Relaxed structures: amorphous Si0.6La0.4O1.31N0.33 on 4H-SiC

The learned potential PET-MAD made the insulator by melting and quenching. DFT then relaxed each cell, the stacks only partly.

A periodic stack with two interfaces, and hydrogen caps where the channel is cut (C120H24La15N15O58Si143), relaxed in r2SCAN:
375
Lattice="9.2284 5.328 0 -9.2284 5.328 0 0 0 45.1634" pbc="T T T"
Si -1.504 2.743 0.047
Si -6.163 5.325 0.036
Si 1.484 2.643 0.055
Si -4.612 2.67 0.094
Si -3.112 5.317 0.145
Si 3.052 5.324 0.07
C -0.033 1.742 0.622
C -3.05 1.8 0.56
C 3.046 1.771 0.636
C 1.474 4.451 0.63
C 4.638 4.484 0.611
C -3.118 7.112 0.649
C -0.009 7.14 0.556
C 3.067 7.101 0.647
C -1.565 9.737 0.575
C 1.522 9.771 0.632
C -4.64 4.439 0.697
C -1.547 4.474 0.714
Si -3.07 1.774 2.494
Si -0.004 1.766 2.518
Si 1.52 4.443 2.517
Si 4.63 4.451 2.492
Si -6.157 7.1 2.518
Si -3.084 7.113 2.524
Si 0 7.113 2.491
Si 3.074 7.1 2.53
Si -1.549 9.756 2.483
Si 1.532 9.768 2.516
Si -4.619 4.441 2.554
Si -1.534 4.444 2.555
C -1.538 0.888 3.142
C 1.538 0.888 3.142
C -6.152 3.552 3.142
C -3.076 3.552 3.142
C 0 3.552 3.142
C 3.076 3.552 3.142
C 6.152 3.552 3.142
C -4.614 6.216 3.142
C -1.538 6.216 3.142
C 1.538 6.216 3.142
C 4.614 6.216 3.142
C 0 8.88 3.142
Si -1.538 0.888 5.036
Si 1.538 0.888 5.036
Si -6.152 3.552 5.036
Si -3.076 3.552 5.036
Si 0 3.552 5.036
Si 3.076 3.552 5.036
Si 6.152 3.552 5.036
Si -4.614 6.216 5.036
Si -1.538 6.216 5.036
Si 1.538 6.216 5.036
Si 4.614 6.216 5.036
Si 0 8.88 5.036
C -3.076 1.776 5.666
C 0 1.776 5.666
C 3.076 1.776 5.666
C -7.69 4.44 5.666
C -4.614 4.44 5.666
C -1.538 4.44 5.666
C 1.538 4.44 5.666
C 4.614 4.44 5.666
C 7.69 4.44 5.666
C -3.076 7.104 5.666
C 0 7.104 5.666
C 3.076 7.104 5.666
Si -3.076 1.776 7.554
Si 0 1.776 7.554
Si 3.076 1.776 7.554
Si -7.69 4.44 7.554
Si -4.614 4.44 7.554
Si -1.538 4.44 7.554
Si 1.538 4.44 7.554
Si 4.614 4.44 7.554
Si 7.69 4.44 7.554
Si -3.076 7.104 7.554
Si 0 7.104 7.554
Si 3.076 7.104 7.554
C 0 0 8.178
C -4.614 2.664 8.178
C -1.538 2.664 8.178
C 1.538 2.664 8.178
C 4.614 2.664 8.178
C -6.152 5.328 8.178
C -3.076 5.328 8.178
C 0 5.328 8.178
C 3.076 5.328 8.178
C 6.152 5.328 8.178
C -1.538 7.992 8.178
C 1.538 7.992 8.178
Si 0 0 10.071
Si -4.614 2.664 10.071
Si -1.538 2.664 10.071
Si 1.538 2.664 10.071
Si 4.614 2.664 10.071
Si -6.152 5.328 10.071
Si -3.076 5.328 10.071
Si 0 5.328 10.071
Si 3.076 5.328 10.071
Si 6.152 5.328 10.071
Si -1.538 7.992 10.071
Si 1.538 7.992 10.071
C -3.076 1.776 10.702
C 0 1.776 10.702
C 3.076 1.776 10.702
C -7.69 4.44 10.702
C -4.614 4.44 10.702
C -1.538 4.44 10.702
C 1.538 4.44 10.702
C 4.614 4.44 10.702
C 7.69 4.44 10.702
C -3.076 7.104 10.702
C 0 7.104 10.702
C 3.076 7.104 10.702
H -3.076 1.776 11.772
H 0 1.776 11.772
H 3.076 1.776 11.772
H -7.69 4.44 11.772
H -4.614 4.44 11.772
H -1.538 4.44 11.772
H 1.538 4.44 11.772
H 4.614 4.44 11.772
H 7.69 4.44 11.772
H -3.076 7.104 11.772
H 0 7.104 11.772
H 3.076 7.104 11.772
H -3.076 1.776 15.632
H 0 1.776 15.632
H 3.076 1.776 15.632
H -7.69 4.44 15.632
H -4.614 4.44 15.632
H -1.538 4.44 15.632
H 1.538 4.44 15.632
H 4.614 4.44 15.632
H 7.69 4.44 15.632
H -3.076 7.104 15.632
H 0 7.104 15.632
H 3.076 7.104 15.632
C -3.076 1.776 16.702
C 0 1.776 16.702
C 3.076 1.776 16.702
C -7.69 4.44 16.702
C -4.614 4.44 16.702
C -1.538 4.44 16.702
C 1.538 4.44 16.702
C 4.614 4.44 16.702
C 7.69 4.44 16.702
C -3.076 7.104 16.702
C 0 7.104 16.702
C 3.076 7.104 16.702
Si 0 0 17.333
Si -4.614 2.664 17.333
Si -1.538 2.664 17.333
Si 1.538 2.664 17.333
Si 4.614 2.664 17.333
Si -6.152 5.328 17.333
Si -3.076 5.328 17.333
Si 0 5.328 17.333
Si 3.076 5.328 17.333
Si 6.152 5.328 17.333
Si -1.538 7.992 17.333
Si 1.538 7.992 17.333
C 0 0 19.227
C -4.614 2.664 19.227
C -1.538 2.664 19.227
C 1.538 2.664 19.227
C 4.614 2.664 19.227
C -6.152 5.328 19.227
C -3.076 5.328 19.227
C 0 5.328 19.227
C 3.076 5.328 19.227
C 6.152 5.328 19.227
C -1.538 7.992 19.227
C 1.538 7.992 19.227
Si -3.076 1.776 19.85
Si 0 1.776 19.85
Si 3.076 1.776 19.85
Si -7.69 4.44 19.85
Si -4.614 4.44 19.85
Si -1.538 4.44 19.85
Si 1.538 4.44 19.85
Si 4.614 4.44 19.85
Si 7.69 4.44 19.85
Si -3.076 7.104 19.85
Si 0 7.104 19.85
Si 3.076 7.104 19.85
C -3.076 1.776 21.738
C 0 1.776 21.738
C 3.076 1.776 21.738
C -7.69 4.44 21.738
C -4.614 4.44 21.738
C -1.538 4.44 21.738
C 1.538 4.44 21.738
C 4.614 4.44 21.738
C 7.69 4.44 21.738
C -3.076 7.104 21.738
C 0 7.104 21.738
C 3.076 7.104 21.738
Si -1.538 0.888 22.368
Si 1.538 0.888 22.368
Si -6.152 3.552 22.368
Si -3.076 3.552 22.368
Si 0 3.552 22.368
Si 3.076 3.552 22.368
Si 6.152 3.552 22.368
Si -4.614 6.216 22.368
Si -1.538 6.216 22.368
Si 1.538 6.216 22.368
Si 4.614 6.216 22.368
Si 0 8.88 22.368
C -1.538 0.888 24.262
C 1.538 0.888 24.262
C -6.152 3.552 24.262
C -3.076 3.552 24.262
C 0 3.552 24.262
C 3.076 3.552 24.262
C 6.152 3.552 24.262
C -4.614 6.216 24.262
C -1.538 6.216 24.262
C 1.538 6.216 24.262
C 4.614 6.216 24.262
C 0 8.88 24.262
Si -3.067 1.775 24.847
Si 0.013 1.782 24.939
Si -7.692 4.443 24.913
Si -4.615 4.435 24.867
Si -1.532 4.43 24.895
Si 1.533 4.438 24.903
Si 4.62 4.431 24.857
Si -6.149 7.102 24.907
Si -3.079 7.106 24.854
Si -0.001 7.104 24.909
Si 3.073 7.101 24.884
Si -1.525 9.762 24.892
C -3.043 1.757 26.692
C -4.6 4.411 26.74
C 4.641 4.416 26.709
C -3.071 7.09 26.697
C -7.676 4.45 26.806
C -1.525 4.412 26.799
C 1.538 4.445 26.805
C -6.119 7.093 26.804
C -0.002 7.103 26.812
C 3.083 7.089 26.78
C -1.5 9.753 26.777
C 0.045 1.8 26.91
Si -3.071 5.324 27.296
Si 3.118 5.296 27.322
Si 6.177 5.298 27.281
Si 4.648 7.959 27.292
Si -1.552 2.637 27.426
Si -6.115 5.302 27.407
Si -0.011 5.334 27.449
Si -4.557 7.982 27.399
Si -1.579 7.972 27.379
Si 1.549 8.002 27.435
Si 1.64 2.695 27.499
Si -9.207 5.328 27.513
O 6.187 5.425 28.913
O -3.1 5.466 28.907
O 4.816 7.773 28.933
O 3.257 5.094 28.951
O -5.967 5.214 29.018
O -1.841 7.892 29.012
O 1.566 8.019 29.047
O -1.812 2.464 29.11
O -0.119 5.314 29.081
O 9.202 5.339 29.136
N -4.463 8.018 29.144
O 1.983 2.865 29.164
Si 6.076 6.879 29.62
Si -3.201 6.838 29.828
Si 3.443 3.643 29.853
Si -5.726 5.348 30.613
La -0.105 8.808 30.622
Si -0.386 5.714 30.66
La 3.087 6.943 30.7
O -4.334 6.193 30.931
O -1.894 6.436 30.898
La 0.324 2.013 31.095
N 5.686 6.766 31.203
N 3.487 4.203 31.417
N -7.177 5.817 31.398
N 0.782 6.641 31.399
O -0.46 4.308 31.491
N -5.527 3.925 31.625
La -2.925 3.801 31.848
Si -6.691 4.738 32.631
O -1.345 2.056 32.739
La 5.381 4.953 32.657
O -1.324 9.335 32.727
O 1.263 9.112 33.047
O 3.39 6.52 33.085
La 1.206 5.107 33.291
O 1.384 2.409 33.36
Si -0.19 8.848 33.805
O -3.415 4.279 33.937
N -5.993 5.579 34.024
O -0.286 7.281 34.229
Si 2.48 1.817 34.425
Si 3.732 6.95 34.589
Si -4.737 4.627 34.739
La -0.736 1.823 34.832
O 3.518 2.989 34.85
O 5.102 6.268 35.051
O 3.684 8.52 35.084
O -0.142 4.155 35.189
O -0.195 9.726 35.18
O 2.412 6.246 35.315
O 1.504 1.39 35.692
O -4.139 5.168 36.178
La -1.256 7.329 36.337
O -2.991 8.903 36.398
Si -0.102 4.265 36.825
O 7.296 6.149 36.827
La -7.797 4.786 36.903
Si 2.009 6.339 36.9
La 3.87 3.717 37
O 1.455 4.82 37.154
O 1.074 7.607 37.198
Si 6.84 4.701 37.432
O -1.085 5.405 37.353
O -0.375 2.838 37.495
La 5.442 7.46 37.523
Si -4.707 5.335 37.702
O 3.363 6.477 37.73
N -5.609 6.734 37.789
O -5.585 3.979 37.974
N -0.975 9.495 38.249
O 5.525 5.053 38.332
O -3.458 5.343 38.779
La -0.656 1.323 39.312
Si -6.293 6.804 39.333
O 2.154 2.949 39.369
O -7.498 5.709 39.422
O -2.873 2.322 39.634
O -2.622 7.826 39.662
La 2.194 7.827 39.694
Si -1.158 8.733 39.783
O 1.955 5.604 39.907
Si -3.3 6.36 40.049
O 0.07 7.8 40.148
Si 1.816 4.152 40.447
O -4.932 6.791 40.366
N 7.736 4.519 41.01
O 0.437 3.815 41.266
N -2.403 5.724 41.307
O -5.681 3.455 41.405
O 3.064 3.856 41.473
La -3.074 3.214 41.629
N -0.781 1.613 41.672
La 5.566 3.768 41.668
Si 7.97 5.47 42.399
Si 0.05 2.783 42.516
Si -1.844 6.098 42.845
Si -6.065 3.567 42.949
Si 2.927 3.572 43.066
N 6.456 5.423 43.269
O -1.824 7.674 43.435
N 1.471 2.749 43.472
N 4.353 2.81 43.488
O -0.408 5.529 43.485
O 1.845 8.102 43.506
O -0.052 10.482 43.507
O -4.726 2.799 43.603
O -1.241 3.052 43.59
O -6.107 5.076 43.563
O 2.928 5.143 43.607
O -3.021 5.269 43.677
Si 6.197 5.356 44.981
Si -0.073 5.37 45.128
Si -1.607 7.963 45.108
Si 1.557 8.01 45.149
Si -0.024 10.603 45.142
Si 4.577 2.69 45.155

A periodic stack with two interfaces, and hydrogen caps where the channel is cut (C120H24La15N15O58Si143), relaxed in r2SCAN:
375
Lattice="9.2284 5.328 0 -9.2284 5.328 0 0 0 44.9439" pbc="T T T"
Si -0.046 0.067 0.046
Si -3.091 5.342 0.04
Si -0.058 5.343 0.004
Si 6.135 5.278 0.048
Si -1.564 7.986 0.033
Si -1.548 2.665 0.062
Si 1.494 7.992 0.051
C 1.531 4.436 0.477
C -4.633 4.43 0.574
C 4.6 4.382 0.633
C 7.682 4.437 0.638
C -6.22 7.052 0.585
C 3.071 7.077 0.561
C 6.138 7.077 0.619
C 1.497 9.77 0.63
C -0.024 1.801 0.717
C -1.564 4.443 0.653
C -3.105 7.095 0.678
C -0.012 7.089 0.663
Si 0.001 1.78 2.55
Si -7.697 4.447 2.516
Si -4.618 4.442 2.498
Si -1.542 4.444 2.53
Si 1.538 4.44 2.475
Si 4.611 4.427 2.516
Si -6.169 7.088 2.493
Si -3.083 7.104 2.53
Si -0.002 7.099 2.53
Si 3.078 7.093 2.491
Si 6.151 7.098 2.514
Si -1.539 9.767 2.523
C -1.538 0.888 3.142
C 1.538 0.888 3.142
C -6.152 3.552 3.142
C -3.076 3.552 3.142
C 0 3.552 3.142
C 3.076 3.552 3.142
C 6.152 3.552 3.142
C -4.614 6.216 3.142
C -1.538 6.216 3.142
C 1.538 6.216 3.142
C 4.614 6.216 3.142
C 0 8.88 3.142
Si -1.538 0.888 5.036
Si 1.538 0.888 5.036
Si -6.152 3.552 5.036
Si -3.076 3.552 5.036
Si 0 3.552 5.036
Si 3.076 3.552 5.036
Si 6.152 3.552 5.036
Si -4.614 6.216 5.036
Si -1.538 6.216 5.036
Si 1.538 6.216 5.036
Si 4.614 6.216 5.036
Si 0 8.88 5.036
C -3.076 1.776 5.666
C 0 1.776 5.666
C 3.076 1.776 5.666
C -7.69 4.44 5.666
C -4.614 4.44 5.666
C -1.538 4.44 5.666
C 1.538 4.44 5.666
C 4.614 4.44 5.666
C 7.69 4.44 5.666
C -3.076 7.104 5.666
C 0 7.104 5.666
C 3.076 7.104 5.666
Si -3.076 1.776 7.554
Si 0 1.776 7.554
Si 3.076 1.776 7.554
Si -7.69 4.44 7.554
Si -4.614 4.44 7.554
Si -1.538 4.44 7.554
Si 1.538 4.44 7.554
Si 4.614 4.44 7.554
Si 7.69 4.44 7.554
Si -3.076 7.104 7.554
Si 0 7.104 7.554
Si 3.076 7.104 7.554
C 0 0 8.178
C -4.614 2.664 8.178
C -1.538 2.664 8.178
C 1.538 2.664 8.178
C 4.614 2.664 8.178
C -6.152 5.328 8.178
C -3.076 5.328 8.178
C 0 5.328 8.178
C 3.076 5.328 8.178
C 6.152 5.328 8.178
C -1.538 7.992 8.178
C 1.538 7.992 8.178
Si 0 0 10.071
Si -4.614 2.664 10.071
Si -1.538 2.664 10.071
Si 1.538 2.664 10.071
Si 4.614 2.664 10.071
Si -6.152 5.328 10.071
Si -3.076 5.328 10.071
Si 0 5.328 10.071
Si 3.076 5.328 10.071
Si 6.152 5.328 10.071
Si -1.538 7.992 10.071
Si 1.538 7.992 10.071
C -3.076 1.776 10.702
C 0 1.776 10.702
C 3.076 1.776 10.702
C -7.69 4.44 10.702
C -4.614 4.44 10.702
C -1.538 4.44 10.702
C 1.538 4.44 10.702
C 4.614 4.44 10.702
C 7.69 4.44 10.702
C -3.076 7.104 10.702
C 0 7.104 10.702
C 3.076 7.104 10.702
H -3.076 1.776 11.772
H 0 1.776 11.772
H 3.076 1.776 11.772
H -7.69 4.44 11.772
H -4.614 4.44 11.772
H -1.538 4.44 11.772
H 1.538 4.44 11.772
H 4.614 4.44 11.772
H 7.69 4.44 11.772
H -3.076 7.104 11.772
H 0 7.104 11.772
H 3.076 7.104 11.772
H -3.076 1.776 15.632
H 0 1.776 15.632
H 3.076 1.776 15.632
H -7.69 4.44 15.632
H -4.614 4.44 15.632
H -1.538 4.44 15.632
H 1.538 4.44 15.632
H 4.614 4.44 15.632
H 7.69 4.44 15.632
H -3.076 7.104 15.632
H 0 7.104 15.632
H 3.076 7.104 15.632
C -3.076 1.776 16.702
C 0 1.776 16.702
C 3.076 1.776 16.702
C -7.69 4.44 16.702
C -4.614 4.44 16.702
C -1.538 4.44 16.702
C 1.538 4.44 16.702
C 4.614 4.44 16.702
C 7.69 4.44 16.702
C -3.076 7.104 16.702
C 0 7.104 16.702
C 3.076 7.104 16.702
Si 0 0 17.333
Si -4.614 2.664 17.333
Si -1.538 2.664 17.333
Si 1.538 2.664 17.333
Si 4.614 2.664 17.333
Si -6.152 5.328 17.333
Si -3.076 5.328 17.333
Si 0 5.328 17.333
Si 3.076 5.328 17.333
Si 6.152 5.328 17.333
Si -1.538 7.992 17.333
Si 1.538 7.992 17.333
C 0 0 19.227
C -4.614 2.664 19.227
C -1.538 2.664 19.227
C 1.538 2.664 19.227
C 4.614 2.664 19.227
C -6.152 5.328 19.227
C -3.076 5.328 19.227
C 0 5.328 19.227
C 3.076 5.328 19.227
C 6.152 5.328 19.227
C -1.538 7.992 19.227
C 1.538 7.992 19.227
Si -3.076 1.776 19.85
Si 0 1.776 19.85
Si 3.076 1.776 19.85
Si -7.69 4.44 19.85
Si -4.614 4.44 19.85
Si -1.538 4.44 19.85
Si 1.538 4.44 19.85
Si 4.614 4.44 19.85
Si 7.69 4.44 19.85
Si -3.076 7.104 19.85
Si 0 7.104 19.85
Si 3.076 7.104 19.85
C -3.076 1.776 21.738
C 0 1.776 21.738
C 3.076 1.776 21.738
C -7.69 4.44 21.738
C -4.614 4.44 21.738
C -1.538 4.44 21.738
C 1.538 4.44 21.738
C 4.614 4.44 21.738
C 7.69 4.44 21.738
C -3.076 7.104 21.738
C 0 7.104 21.738
C 3.076 7.104 21.738
Si -1.538 0.888 22.369
Si 1.538 0.888 22.369
Si -6.152 3.552 22.369
Si -3.076 3.552 22.369
Si 0 3.552 22.369
Si 3.076 3.552 22.369
Si 6.152 3.552 22.369
Si -4.614 6.216 22.369
Si -1.538 6.216 22.369
Si 1.538 6.216 22.369
Si 4.614 6.216 22.369
Si 0 8.88 22.369
C -1.538 0.888 24.262
C 1.538 0.888 24.262
C -6.152 3.552 24.262
C -3.076 3.552 24.262
C 0 3.552 24.262
C 3.076 3.552 24.262
C 6.152 3.552 24.262
C -4.614 6.216 24.262
C -1.538 6.216 24.262
C 1.538 6.216 24.262
C 4.614 6.216 24.262
C 0 8.88 24.262
Si -0.001 7.106 24.835
Si 0.008 1.768 24.914
Si 3.076 1.779 24.904
Si -1.544 4.438 24.886
Si 1.551 4.435 24.855
Si 4.622 4.441 24.897
Si 7.685 4.447 24.923
Si -7.688 4.452 24.901
Si -4.607 4.457 24.918
Si -3.071 7.097 24.897
Si 3.086 7.102 24.872
Si 6.154 7.098 24.912
C 1.583 4.444 26.714
C 0.018 7.113 26.689
C -3.066 1.777 26.802
C 0.03 1.767 26.818
C 3.089 1.798 26.798
C -1.523 4.441 26.765
C 4.645 4.44 26.766
C -7.676 4.465 26.799
C -4.592 4.494 26.832
C 7.689 4.453 26.85
C -3.041 7.088 26.796
C 3.109 7.114 26.76
Si 0.038 5.313 27.249
Si -1.514 7.988 27.322
Si 1.568 8.008 27.256
Si -4.587 2.708 27.358
Si -1.519 2.663 27.411
Si 1.557 2.694 27.383
Si 3.132 5.327 27.373
Si -4.575 7.995 27.405
Si -3.016 5.326 27.502
Si 6.132 5.333 27.543
Si -6.156 5.375 27.488
Si 0.001 10.653 27.522
O 1.385 7.921 28.928
O -1.482 2.698 29.002
O -4.695 2.8 28.97
N 0.273 5.428 28.958
O -1.263 7.787 29.018
O -4.484 7.915 29.007
O 1.559 2.982 29.067
N 3.092 5.248 29.128
O -6.297 5.493 29.115
O -2.858 5.309 29.153
N 5.963 5.267 29.242
O -0.018 10.565 29.156
Si 0.121 7.009 29.462
Si 1.614 4.566 29.676
Si 4.514 5.378 30.119
Si -4.53 2.972 30.548
La 1.47 9.628 30.705
Si -2.72 5.185 30.815
La -5.595 7.236 30.783
La -0.671 2.566 30.996
La -2.412 9.042 30.952
O 4.507 6.74 31.1
O 0.256 7.195 31.083
O 4.616 4.162 31.242
N -3.138 3.595 31.286
O -5.687 3.845 31.255
N 1.346 4.503 31.298
O -3.387 6.57 31.368
O -1.198 5.146 31.499
O 1.401 1.107 31.676
Si 0.316 5.661 31.934
O 7.592 6.04 32.267
Si 1.309 1.301 33.299
La -4.125 2.558 33.474
O 0.551 2.712 33.475
O 2.885 7.643 33.525
O -1.727 9.136 33.506
N 0.496 6.055 33.55
Si 7.922 5.375 33.715
O -6.331 6.535 33.77
N -8.831 5.417 34.113
Si 1.984 6.532 34.191
O 2.94 5.157 34.453
O -4.778 4.362 34.651
O 7.041 6.216 34.859
Si -5.601 5.706 35.034
La -0.846 7.69 35.144
La 0.748 3.998 35.332
O -4.493 6.707 35.66
O 1.505 7.044 35.698
O 5.076 3.896 35.825
Si 3.889 5.023 35.817
Si -8.431 5.529 35.856
O -1.143 5.258 36.066
N 4.69 6.506 36.082
O 0.647 1.805 36.229
N -6.775 5.259 36.152
O -2.562 2.978 36.391
Si 6.389 6.646 36.359
N -0.228 9.709 36.608
Si -3.957 7.825 36.686
La 3.131 8.388 36.752
O 2.772 4.442 36.87
O -2.373 7.618 36.917
Si -1.737 4.201 37.149
N 6.928 5.996 37.835
O -0.408 3.642 37.963
Si 8.265 4.94 38.031
O -4.716 7.91 38.11
La 1.989 2.463 38.261
O -2.601 4.875 38.337
La -1.201 6.759 38.842
O 3.373 7.025 38.786
O 0.272 0.475 38.905
O 1.901 9.057 38.915
La 4.603 4.968 38.996
O -1.401 9.109 39.142
La -1.921 2.627 39.788
O 2.617 4.038 39.814
Si -7.771 5.069 39.814
Si 2.308 7.693 39.801
O -6.538 6.131 39.918
O 0.994 6.746 40.02
O -3.62 3.669 40.989
N 4.978 6.294 41.121
O -1.925 6.395 41.099
O 0.019 3.089 41.187
O 5.119 3.734 41.263
N 3.035 8.229 41.263
N 0.937 9.838 41.279
O -1.252 1.119 41.377
La 1.468 4.773 41.521
La -4.634 6.535 41.474
La -1.404 9.526 41.612
Si 4.662 7.876 41.658
Si 4.848 5.041 42.222
Si 2.063 9.181 42.298
Si -0.285 1.947 42.463
Si -1.645 6.322 42.698
O 1.216 2.533 43.244
O -6.273 5.002 43.196
O 3.412 5.133 43.177
O -4.533 2.63 43.301
O 6.055 5.123 43.346
O -2.946 5.475 43.318
O -0.298 5.474 43.262
O -4.796 7.667 43.349
N -1.57 7.861 43.306
O -0.158 0.376 43.391
O -1.42 2.713 43.395
O 1.438 8.113 43.367
Si 1.468 2.611 44.888
Si -6.203 5.266 44.885
Si 3.136 5.282 44.878
Si -4.658 7.902 44.938
Si 4.627 7.973 44.913
